Relaxed structures from a DFT study of interstitial H near the interface of amorphous HfO2 on monolayer WS2

They can include metastable forms and reference structures, such as a clean host or a free molecule. Learned potentials proposed many of the starting structures, and made any amorphous part.

A periodic cell (H9Hf46O96S32W16, charge -1), relaxed in r2SCAN+rVV10:
199
Lattice="12.6808 0 0 0 10.9819 0 0 0 19.6542" pbc="T T T"
H 1.927 10.304 0.319
S 2.899 9.749 1.251
S 12.537 9.66 1.443
S 1.436 1.434 1.488
S 4.624 1.417 1.514
S 7.755 1.399 1.503
S 10.952 1.422 1.503
S 9.378 4.138 1.501
S 12.56 4.147 1.497
S 3.04 4.165 1.55
S 6.184 4.159 1.525
S 1.476 6.881 1.482
S 7.763 6.9 1.514
S 10.958 6.884 1.462
S 9.359 9.665 1.494
S 4.604 6.976 1.592
S 6.144 9.629 1.573
W 3.011 0.457 3.016
W 12.541 0.486 3.039
W 9.372 5.981 3.045
W 12.551 5.989 3.041
W 10.973 8.723 3.017
W 1.485 8.763 2.979
W 6.195 0.477 3.101
W 9.361 0.502 3.055
W 1.448 3.241 3.092
W 4.614 3.234 3.098
W 7.785 3.238 3.062
W 10.968 3.247 3.071
W 3.05 5.994 3.109
W 6.201 5.982 3.103
W 7.785 8.73 3.08
W 4.635 8.732 3.224
S 1.437 1.373 4.604
S 4.588 1.387 4.64
S 7.785 1.418 4.636
S 10.945 1.398 4.621
S 6.216 4.141 4.648
S 9.375 4.161 4.625
S 12.546 4.179 4.631
S 1.442 6.933 4.61
S 7.811 6.896 4.634
S 10.957 6.901 4.579
S 9.406 9.624 4.581
S 12.577 9.618 4.563
S 2.988 9.659 4.64
S 3.035 4.152 4.67
S 4.633 6.866 4.706
S 6.252 9.656 4.71
H 8.971 10.097 6.687
H 11.284 7.431 6.908
H 8.958 3.398 7.166
O 2.451 2.041 7.265
O 11.848 10.643 7.288
O 12.005 2.571 7.375
H 6.244 5.425 7.416
O 12.115 7.503 7.395
O 9.093 10.766 7.372
Hf 10.673 1.181 7.543
O 1.542 4.752 7.639
O 6.657 6.292 7.57
O 3.594 6.607 7.652
O 5.281 3.863 7.804
O 4.262 9.774 7.846
O 8.886 2.81 7.939
O 1.862 9.761 8.004
Hf 3.054 0.507 8.337
O 5.123 1.079 8.283
Hf 3.546 4.713 8.276
Hf 0.993 2.843 8.368
O 10.97 4.971 8.378
Hf 12.61 9.277 8.431
O 7.517 8.953 8.505
Hf 0.059 5.811 8.591
Hf 6.543 2.581 8.669
Hf 3.212 8.201 8.665
Hf 5.934 10.192 8.863
O 1.257 7.492 9.101
O 7.452 0.664 9.268
O 0.99 1.098 9.322
Hf 7.15 7.019 9.281
O 10.411 0.716 9.449
O 9.064 6.416 9.447
O 10.656 8.833 9.439
Hf 9.051 10.043 9.421
O 2.941 3.188 9.605
O 7.419 4.401 9.582
Hf 9.554 4.384 9.633
O 5.247 8.063 9.603
O 0.562 4.248 9.945
O 3.645 5.552 10.166
O 3.121 0.172 10.343
O 0.398 9.685 10.391
O 5.901 2.528 10.538
O 12.131 6.533 10.469
O 11.076 3.181 10.604
O 3.014 8.279 10.802
O 5.744 10.555 10.799
O 8.391 8.524 10.876
O 8.511 2.644 11.026
Hf 10.159 7.339 10.966
O 6.456 6.214 11.125
Hf 1.121 0.511 11.216
Hf 0.832 7.914 11.208
Hf 10.262 1.555 11.336
Hf 4.57 6.945 11.333
O 8.829 10.915 11.334
Hf 7.055 1.056 11.445
O 10.2 5.324 11.409
Hf 2.873 3.999 11.451
Hf 6.791 4.152 11.576
Hf 12.144 4.666 11.661
Hf 3.989 10.165 11.874
O 1.46 5.452 11.99
O 1.739 2.298 12.114
O 11.994 0.75 12.223
O 11.587 8.249 12.158
O 4.824 4.265 12.286
O 5.201 8.588 12.511
O 2.031 10.236 12.521
Hf 8.209 9.283 12.788
O 9.232 7.382 13.017
O 4.495 0.606 13.076
O 6.807 2.43 13.057
O 8.147 4.671 13.054
O 1.464 7.884 13.069
O 3.711 6.553 13.177
O 7.093 10.871 13.207
O 9.759 1.69 13.318
O 12.259 3.576 13.393
O 9.905 9.822 13.548
O 2.734 4.027 13.698
O 12.146 6.148 13.68
Hf 1.746 6.073 14.023
Hf 11.011 7.934 14.093
Hf 11.13 0.357 14.167
Hf 1.284 2.592 14.166
O 5.979 5.953 14.211
Hf 8.489 3.013 14.306
Hf 8.012 6.279 14.419
Hf 4.993 7.753 14.366
O 7.149 8.309 14.426
Hf 1.566 9.45 14.416
Hf 5.854 0.88 14.477
Hf 4.594 4.471 14.464
O 12.206 9.582 14.58
O 1.672 0.542 14.695
O 3.518 9.093 14.87
O 4.742 2.501 15.143
Hf 11.521 4.776 15.2
O 9.953 6.163 15.162
O 12.396 1.76 15.371
O 0.898 4.561 15.351
O 1.326 7.531 15.413
O 10.141 3.266 15.483
O 7.766 4.522 15.531
O 3.392 5.82 15.503
O 7.481 1.784 15.561
O 5.669 10.283 15.693
O 10.135 0.535 15.837
O 9.876 8.704 15.905
O 2.222 2.595 16.132
O 11.942 6.554 16.436
O 5.205 7.785 16.395
O 7.811 6.916 16.499
O 5.249 4.502 16.606
Hf 7.045 8.876 16.638
Hf 1.243 0.721 16.748
O 1.604 9.672 16.671
Hf 3.864 9.511 16.882
Hf 11.177 2.088 17.066
Hf 4.194 2.47 17.113
Hf 10.124 7.108 17.139
O 11.782 4.09 17.185
O 8.036 10.521 17.181
O 3.308 0.533 17.316
Hf 1.186 3.987 17.322
Hf 0.785 7.734 17.282
O 12.027 0.121 17.426
Hf 7.163 5.061 17.358
Hf 10.212 10.18 17.391
Hf 7.704 1.548 17.534
Hf 3.766 5.994 17.476
O 3.022 7.915 17.828
O 5.759 1.585 17.927
O 1.585 5.927 17.867
O 0.501 2.215 18.033
O 11.549 8.466 17.96
O 3.207 4.004 18.066
O 9.707 1.264 18.218
O 7.81 3.43 18.156
O 5.613 9.414 18.173
O 9.124 5.657 18.254
O 8.884 8.501 18.272
O 5.628 6.045 18.539
H 5.809 10.238 18.642
H 9.496 4.892 18.71
H 5.753 6.713 19.226
H 8.749 8.339 19.212

A periodic cell (H9Hf46O96S32W16, net moment 1 μB), relaxed in r2SCAN+rVV10:
199
Lattice="12.6808 0 0 0 10.9819 0 0 0 19.6542" pbc="T T T"
S 7.678 1.44 1.438
S 1.402 1.417 1.524
S 4.545 1.426 1.536
S 10.903 1.4 1.547
S 9.33 4.138 1.507
S 12.5 4.139 1.516
S 6.129 4.162 1.516
S 1.411 6.893 1.509
S 4.545 6.93 1.548
S 7.724 6.91 1.488
S 10.914 6.872 1.461
S 12.537 9.65 1.477
S 3.004 9.667 1.518
S 6.147 9.677 1.533
S 9.352 9.692 1.503
S 2.973 4.158 1.555
W 9.314 5.989 3.042
W 7.741 8.742 3.05
W 10.969 8.697 3.021
W 2.967 0.505 3.101
W 6.16 0.531 3.087
W 12.522 0.463 3.077
W 9.202 0.569 3.061
W 1.39 3.238 3.109
W 7.722 3.232 3.061
W 10.908 3.248 3.089
W 4.561 3.252 3.104
W 2.981 5.991 3.102
W 6.151 6.001 3.073
W 12.489 5.983 3.062
W 1.416 8.727 3.062
W 4.574 8.756 3.098
S 10.867 1.384 4.632
S 6.164 4.177 4.639
S 9.31 4.171 4.63
S 1.391 6.904 4.644
S 7.749 6.922 4.615
S 10.89 6.895 4.599
S 9.358 9.646 4.553
S 12.514 9.613 4.607
S 1.369 1.398 4.657
S 4.561 1.418 4.663
S 7.692 1.456 4.694
S 2.985 4.165 4.678
S 12.481 4.173 4.651
S 4.582 6.916 4.652
S 2.98 9.645 4.655
S 6.18 9.661 4.65
H 8.998 10.095 6.68
H 11.324 7.42 6.904
H 8.978 3.388 7.17
O 2.474 2.025 7.26
O 11.887 10.648 7.309
O 12.036 2.569 7.383
H 6.283 5.411 7.416
O 12.149 7.494 7.403
O 9.133 10.748 7.38
Hf 10.699 1.182 7.532
O 1.568 4.745 7.641
O 6.683 6.283 7.575
O 3.622 6.609 7.627
O 5.316 3.858 7.8
O 4.291 9.769 7.855
O 8.917 2.811 7.952
O 1.894 9.752 8.012
Hf 3.084 0.501 8.342
O 5.152 1.073 8.29
Hf 3.58 4.717 8.253
Hf 1.026 2.835 8.364
O 11.018 4.954 8.403
Hf 12.639 9.272 8.439
O 7.544 8.95 8.508
Hf 0.097 5.81 8.593
Hf 6.572 2.574 8.665
Hf 3.244 8.19 8.666
Hf 5.963 10.188 8.869
O 1.291 7.483 9.112
O 7.484 0.658 9.279
O 1.025 1.094 9.325
Hf 7.18 7.02 9.277
O 9.093 6.403 9.45
O 10.688 8.828 9.45
Hf 9.084 10.043 9.42
O 10.432 0.724 9.454
O 2.99 3.183 9.586
O 7.449 4.384 9.589
Hf 9.583 4.373 9.638
O 5.273 8.053 9.606
O 0.641 4.245 9.979
O 3.647 5.57 10.142
O 3.15 0.175 10.353
O 0.428 9.676 10.404
O 5.938 2.519 10.543
O 12.153 6.527 10.472
O 11.121 3.175 10.617
O 3.042 8.28 10.814
O 5.776 10.548 10.808
O 8.417 8.519 10.879
Hf 10.184 7.334 10.963
O 8.55 2.638 11.05
O 6.484 6.208 11.12
Hf 1.153 0.504 11.212
Hf 0.867 7.898 11.212
Hf 10.291 1.55 11.342
Hf 4.598 6.931 11.328
O 8.864 10.906 11.347
Hf 7.088 1.049 11.447
Hf 2.849 4.019 11.404
O 10.226 5.318 11.418
Hf 6.808 4.148 11.569
Hf 12.166 4.671 11.662
Hf 4.02 10.158 11.874
O 1.47 5.5 11.993
O 1.736 2.315 12.107
O 12.027 0.74 12.244
O 11.61 8.241 12.174
O 4.825 4.283 12.258
O 5.229 8.577 12.508
O 2.065 10.249 12.533
Hf 8.234 9.28 12.786
O 9.255 7.382 13.022
O 4.525 0.586 13.096
O 6.829 2.426 13.074
O 8.169 4.663 13.053
O 1.485 7.907 13.083
O 3.729 6.557 13.179
O 7.127 10.871 13.218
O 9.789 1.67 13.349
O 12.266 3.58 13.418
O 9.93 9.816 13.576
O 2.734 4.046 13.678
O 12.168 6.154 13.681
Hf 1.772 6.094 14.024
Hf 1.3 2.621 14.147
Hf 11.035 7.93 14.094
Hf 11.165 0.334 14.155
O 5.996 5.948 14.201
Hf 8.502 3.004 14.308
Hf 4.603 4.478 14.423
Hf 8.026 6.268 14.403
Hf 5.011 7.752 14.36
O 7.163 8.302 14.417
Hf 1.601 9.467 14.415
Hf 5.885 0.886 14.482
O 12.234 9.567 14.618
O 1.724 0.58 14.679
O 3.55 9.114 14.882
O 4.782 2.527 15.125
Hf 11.539 4.802 15.191
O 9.962 6.164 15.161
O 12.443 1.723 15.429
O 0.914 4.591 15.357
O 1.378 7.557 15.426
O 10.18 3.252 15.497
O 7.794 4.51 15.533
O 3.419 5.827 15.499
O 7.532 1.769 15.595
O 5.72 10.291 15.711
O 10.308 0.458 15.921
O 9.749 8.725 15.944
O 2.272 2.65 16.121
O 11.938 6.637 16.386
O 5.237 7.79 16.389
O 7.82 6.895 16.483
O 5.267 4.506 16.611
Hf 7.089 8.866 16.619
Hf 1.37 0.788 16.707
O 1.601 9.732 16.679
Hf 3.921 9.536 16.882
Hf 11.186 2.159 17.056
Hf 4.248 2.56 17.102
Hf 10.101 7.11 17.135
O 11.799 4.143 17.188
O 3.366 0.574 17.267
Hf 1.214 4.036 17.321
Hf 0.786 7.774 17.265
O 8.034 10.542 17.26
Hf 7.176 5.07 17.354
Hf 10.1 10.157 17.444
Hf 3.789 6.043 17.465
Hf 7.697 1.584 17.587
O 12.07 0.13 17.71
O 3.039 7.955 17.809
O 1.576 5.98 17.856
O 11.491 8.51 17.948
O 5.754 1.64 17.952
O 0.533 2.236 18.002
O 3.217 4.067 18.067
O 9.728 1.309 18.203
O 7.827 3.457 18.182
O 5.652 9.376 18.175
O 9.132 5.667 18.26
O 8.816 8.464 18.282
O 5.651 6.084 18.524
H 12.301 0.203 18.65
H 5.874 10.157 18.7
H 9.489 4.923 18.761
H 5.812 6.814 19.134
H 8.666 8.316 19.224

A periodic cell (H9Hf46O96S32W16, net moment 1 μB), relaxed in r2SCAN+rVV10:
199
Lattice="12.6808 0 0 0 10.9819 0 0 0 19.6542" pbc="T T T"
S 1.35 1.406 1.538
S 7.629 1.431 1.473
S 6.084 4.149 1.534
S 9.279 4.129 1.539
S 12.445 4.127 1.543
S 1.358 6.881 1.525
S 7.679 6.904 1.508
S 10.863 6.867 1.491
S 12.483 9.635 1.498
S 2.951 9.655 1.532
S 9.297 9.678 1.541
S 4.497 1.412 1.552
S 10.844 1.39 1.605
S 2.919 4.142 1.567
S 4.498 6.915 1.554
S 6.098 9.666 1.555
W 12.485 0.443 3.099
W 2.915 0.495 3.115
W 6.107 0.52 3.112
W 9.136 0.551 3.106
W 1.338 3.223 3.128
W 4.51 3.239 3.116
W 7.669 3.224 3.092
W 10.855 3.247 3.126
W 2.932 5.979 3.112
W 6.101 5.99 3.087
W 9.262 5.981 3.069
W 12.441 5.972 3.085
W 1.364 8.715 3.079
W 4.522 8.741 3.11
W 7.686 8.728 3.077
W 10.921 8.691 3.052
S 7.693 6.909 4.639
S 10.843 6.884 4.625
S 9.304 9.625 4.587
S 12.471 9.598 4.632
S 1.324 1.385 4.68
S 4.505 1.407 4.68
S 7.63 1.449 4.731
S 10.822 1.369 4.656
S 2.937 4.154 4.689
S 6.105 4.17 4.657
S 9.255 4.166 4.662
S 12.438 4.165 4.678
S 1.348 6.892 4.66
S 4.53 6.903 4.662
S 2.931 9.633 4.669
S 6.12 9.647 4.672
H 9.004 10.105 6.685
H 11.323 7.42 6.929
H 8.998 3.393 7.166
O 2.475 2.019 7.255
O 11.906 10.658 7.31
O 12.051 2.576 7.377
H 6.29 5.418 7.42
O 12.162 7.498 7.403
O 9.148 10.758 7.382
Hf 10.715 1.189 7.535
O 1.583 4.749 7.638
O 6.685 6.293 7.573
O 3.631 6.619 7.622
O 5.326 3.867 7.789
O 8.935 2.817 7.949
O 4.304 9.771 7.856
O 1.908 9.755 8.013
Hf 3.094 0.503 8.343
O 5.162 1.08 8.281
Hf 3.593 4.727 8.252
Hf 1.038 2.838 8.366
O 11.039 4.962 8.402
Hf 12.654 9.277 8.439
O 7.555 8.959 8.502
Hf 0.117 5.817 8.594
Hf 6.583 2.584 8.655
Hf 3.263 8.191 8.675
Hf 5.975 10.198 8.865
O 1.309 7.49 9.115
O 7.495 0.67 9.271
O 1.03 1.106 9.338
Hf 7.193 7.03 9.273
O 9.108 6.411 9.44
O 10.699 8.832 9.439
Hf 9.098 10.048 9.417
O 10.449 0.725 9.454
O 3.007 3.188 9.578
O 7.462 4.397 9.576
Hf 9.598 4.381 9.633
O 5.285 8.055 9.613
O 0.663 4.252 9.98
O 3.661 5.581 10.135
O 3.152 0.168 10.349
O 0.44 9.684 10.4
O 5.947 2.535 10.531
O 12.17 6.536 10.472
O 11.139 3.182 10.608
O 3.061 8.276 10.828
O 5.78 10.565 10.8
O 8.431 8.526 10.871
O 8.565 2.652 11.034
Hf 10.197 7.341 10.956
O 6.512 6.221 11.117
Hf 1.153 0.505 11.224
Hf 0.881 7.908 11.215
Hf 10.31 1.558 11.334
Hf 4.619 6.917 11.344
O 8.874 10.915 11.339
Hf 7.102 1.064 11.431
Hf 2.864 4.021 11.401
O 10.24 5.324 11.412
Hf 6.825 4.162 11.557
Hf 12.185 4.679 11.656
Hf 4.024 10.144 11.859
O 1.498 5.507 11.988
O 1.768 2.309 12.104
O 4.844 4.334 12.242
O 11.62 8.265 12.156
O 12.026 0.749 12.266
O 5.267 8.581 12.502
O 2.071 10.246 12.533
Hf 8.24 9.292 12.777
O 9.273 7.394 13.017
O 4.5 0.583 13.085
O 6.827 2.443 13.05
O 8.18 4.681 13.052
O 1.494 7.907 13.085
O 3.755 6.577 13.208
O 7.121 10.881 13.196
O 9.781 1.688 13.326
O 12.308 3.594 13.395
O 9.922 9.836 13.581
O 2.769 4.046 13.671
O 12.187 6.168 13.674
Hf 1.795 6.092 14.022
Hf 1.336 2.609 14.146
Hf 11.061 7.949 14.077
Hf 11.132 0.368 14.183
O 6.026 5.973 14.213
Hf 8.516 3.025 14.29
Hf 5.868 0.89 14.448
Hf 4.63 4.497 14.43
Hf 8.058 6.29 14.413
Hf 5.05 7.781 14.364
O 7.207 8.328 14.44
Hf 1.611 9.467 14.423
O 12.241 9.606 14.599
O 1.721 0.56 14.706
O 3.574 9.12 14.881
O 4.771 2.531 15.112
Hf 11.569 4.798 15.171
O 10 6.179 15.161
O 0.946 4.579 15.344
O 12.44 1.772 15.36
O 1.384 7.546 15.42
O 7.496 1.792 15.547
O 10.193 3.283 15.459
O 7.822 4.533 15.529
O 3.433 5.804 15.52
O 5.749 10.318 15.721
O 10.159 0.596 15.914
O 9.931 8.707 15.914
O 2.268 2.619 16.125
O 11.997 6.558 16.438
O 5.272 7.807 16.392
O 7.87 6.92 16.512
O 5.308 4.497 16.613
Hf 7.113 8.89 16.643
Hf 1.311 0.729 16.746
O 1.656 9.685 16.686
Hf 3.927 9.529 16.889
Hf 11.276 2.126 17.001
Hf 4.217 2.516 17.079
Hf 10.173 7.076 17.141
O 11.828 4.107 17.164
O 3.354 0.554 17.308
Hf 1.238 4.022 17.31
Hf 0.85 7.741 17.283
O 8.133 10.528 17.254
O 12.077 0.141 17.445
Hf 7.226 5.048 17.356
Hf 10.313 10.106 17.37
Hf 7.645 1.529 17.501
Hf 3.832 6.008 17.48
O 3.086 7.926 17.821
O 5.761 1.6 17.919
O 1.641 5.944 17.884
O 0.539 2.242 18.007
O 11.614 8.468 17.95
O 7.898 3.388 18.113
O 3.253 4.025 18.067
O 5.684 9.386 18.186
O 9.765 1.292 18.342
O 9.181 5.633 18.258
O 8.985 8.482 18.288
O 5.702 6.063 18.532
H 9.55 4.879 18.733
H 5.885 10.152 18.738
H 5.87 6.79 19.144
H 8.885 8.384 19.243
H 9.934 1.464 19.289

A periodic cell (H9Hf46O96S32W16, charge -1), relaxed in r2SCAN+rVV10:
199
Lattice="12.6808 0 0 0 10.9819 0 0 0 19.6542" pbc="T T T"
S 7.548 1.314 1.337
S 6.015 4.046 1.534
S 9.181 4.037 1.539
S 1.258 6.793 1.531
S 4.405 6.82 1.535
S 7.6 6.835 1.503
S 10.775 6.788 1.493
S 12.387 9.55 1.526
S 2.85 9.559 1.539
S 1.238 1.301 1.602
S 4.413 1.309 1.56
S 10.749 1.284 1.604
S 2.823 4.04 1.561
S 12.349 4.031 1.553
S 6.006 9.586 1.556
S 9.211 9.616 1.572
W 12.377 0.343 3.137
W 2.827 0.383 3.132
W 6.096 0.471 3.101
W 8.977 0.528 3.102
W 7.589 3.016 3.078
W 1.247 3.142 3.149
W 4.422 3.146 3.108
W 10.76 3.145 3.127
W 2.845 5.881 3.103
W 6.024 5.92 3.071
W 9.169 5.916 3.069
W 12.343 5.88 3.092
W 1.272 8.621 3.095
W 4.416 8.643 3.106
W 7.594 8.648 3.079
W 10.833 8.598 3.075
S 6.04 4.069 4.626
S 7.6 6.832 4.634
S 10.748 6.79 4.648
S 9.198 9.577 4.584
S 1.24 1.296 4.704
S 4.439 1.314 4.669
S 10.709 1.282 4.676
S 2.863 4.067 4.689
S 9.14 4.069 4.651
S 12.335 4.076 4.684
S 1.262 6.788 4.66
S 4.447 6.802 4.653
S 2.847 9.527 4.682
S 12.38 9.497 4.66
S 6.025 9.575 4.661
S 7.533 1.359 4.838
H 8.972 10.112 6.665
H 11.379 7.453 6.864
H 8.976 3.396 7.143
O 2.502 2.08 7.278
O 11.94 10.697 7.321
O 12.043 2.596 7.403
H 6.284 5.439 7.4
O 12.18 7.533 7.402
O 9.181 10.725 7.385
Hf 10.711 1.201 7.488
O 6.685 6.308 7.577
O 1.592 4.774 7.65
O 3.642 6.628 7.664
O 5.331 3.888 7.816
O 4.316 9.805 7.846
O 8.933 2.85 7.951
O 1.921 9.79 8.016
Hf 3.112 0.543 8.34
O 5.173 1.107 8.294
Hf 3.596 4.733 8.282
Hf 1.035 2.868 8.372
O 11.043 4.999 8.383
Hf 12.668 9.307 8.441
O 7.568 8.969 8.508
Hf 6.603 2.603 8.646
Hf 0.123 5.847 8.587
Hf 3.268 8.232 8.662
Hf 5.99 10.215 8.855
O 1.319 7.518 9.117
O 7.504 0.681 9.264
O 1.061 1.126 9.33
Hf 7.208 7.035 9.268
O 10.435 0.753 9.426
O 9.128 6.442 9.436
Hf 9.11 10.064 9.409
O 10.724 8.858 9.455
O 3.006 3.216 9.623
O 7.477 4.433 9.577
Hf 9.612 4.41 9.611
O 5.306 8.091 9.597
O 0.639 4.274 9.965
O 3.691 5.587 10.176
O 3.186 0.205 10.352
O 0.469 9.71 10.407
O 5.97 2.554 10.53
O 12.195 6.551 10.474
O 11.137 3.208 10.597
O 3.079 8.32 10.806
O 5.804 10.568 10.8
O 8.451 8.542 10.88
O 8.562 2.672 11.026
Hf 10.221 7.363 10.954
O 6.515 6.237 11.116
Hf 1.196 0.542 11.213
Hf 0.903 7.933 11.214
Hf 10.301 1.583 11.301
Hf 4.639 6.983 11.314
O 8.873 10.941 11.332
Hf 7.102 1.077 11.432
O 10.261 5.349 11.405
Hf 2.921 4.044 11.451
Hf 6.851 4.181 11.562
Hf 12.198 4.686 11.651
Hf 4.052 10.19 11.877
O 1.497 5.504 12.011
O 1.794 2.336 12.127
O 12.046 0.79 12.191
O 11.66 8.261 12.154
O 4.883 4.267 12.283
O 5.26 8.61 12.527
O 2.099 10.274 12.533
Hf 8.256 9.311 12.779
O 8.215 4.697 13.047
O 9.299 7.408 13.022
O 4.563 0.629 13.083
O 6.866 2.454 13.068
O 3.776 6.559 13.141
O 1.541 7.926 13.088
O 7.153 10.903 13.212
O 9.829 1.747 13.313
O 12.345 3.649 13.431
O 9.963 9.856 13.519
O 2.784 4.082 13.716
O 12.218 6.206 13.777
Hf 1.809 6.119 14.03
Hf 11.213 0.394 14.102
Hf 11.056 8.001 14.077
Hf 1.342 2.641 14.17
O 6.076 5.979 14.169
Hf 8.52 3.032 14.286
Hf 4.666 4.519 14.443
Hf 8.106 6.307 14.422
Hf 5.033 7.741 14.364
O 7.219 8.328 14.437
Hf 1.624 9.498 14.421
Hf 5.917 0.913 14.483
O 12.271 9.65 14.547
O 1.748 0.593 14.684
O 3.558 9.079 14.887
O 4.799 2.547 15.136
O 10.082 6.246 15.205
Hf 11.638 4.85 15.271
O 12.442 1.764 15.368
O 1 4.652 15.414
O 1.25 7.568 15.439
O 10.217 3.364 15.458
O 7.892 4.565 15.518
O 3.502 5.948 15.467
O 7.542 1.808 15.599
O 5.728 10.298 15.685
O 10.196 0.508 15.786
O 10.01 8.724 15.899
O 2.244 2.65 16.131
O 5.275 7.779 16.396
O 5.379 4.593 16.534
O 7.921 6.948 16.52
Hf 7.111 8.881 16.614
Hf 1.301 0.762 16.728
O 1.632 9.741 16.665
O 12.018 6.342 16.781
Hf 10.997 2.106 16.932
Hf 3.955 9.576 16.867
Hf 4.23 2.507 17.094
O 8.12 10.505 17.122
O 3.404 0.555 17.204
Hf 10.217 7.146 17.189
O 12.025 3.792 17.303
Hf 0.894 7.769 17.326
Hf 1.351 4.091 17.38
Hf 7.277 5.064 17.352
Hf 10.3 10.212 17.384
O 12.1 0.405 17.549
Hf 3.939 6.104 17.451
Hf 7.673 1.502 17.606
O 3.085 8.003 17.811
O 1.777 5.982 17.886
O 11.698 8.596 17.869
O 5.745 1.641 17.967
O 3.39 4.118 18.007
O 7.944 3.398 18.062
O 9.699 1.216 18.191
O 5.695 9.398 18.156
O 9.219 5.66 18.255
O 9.07 8.565 18.319
O 1.345 2.194 18.35
O 5.779 6.069 18.535
H 9.571 4.972 18.836
H 5.892 10.099 18.792
H 1.015 1.942 19.228
H 5.957 6.645 19.288
H 8.98 8.569 19.285
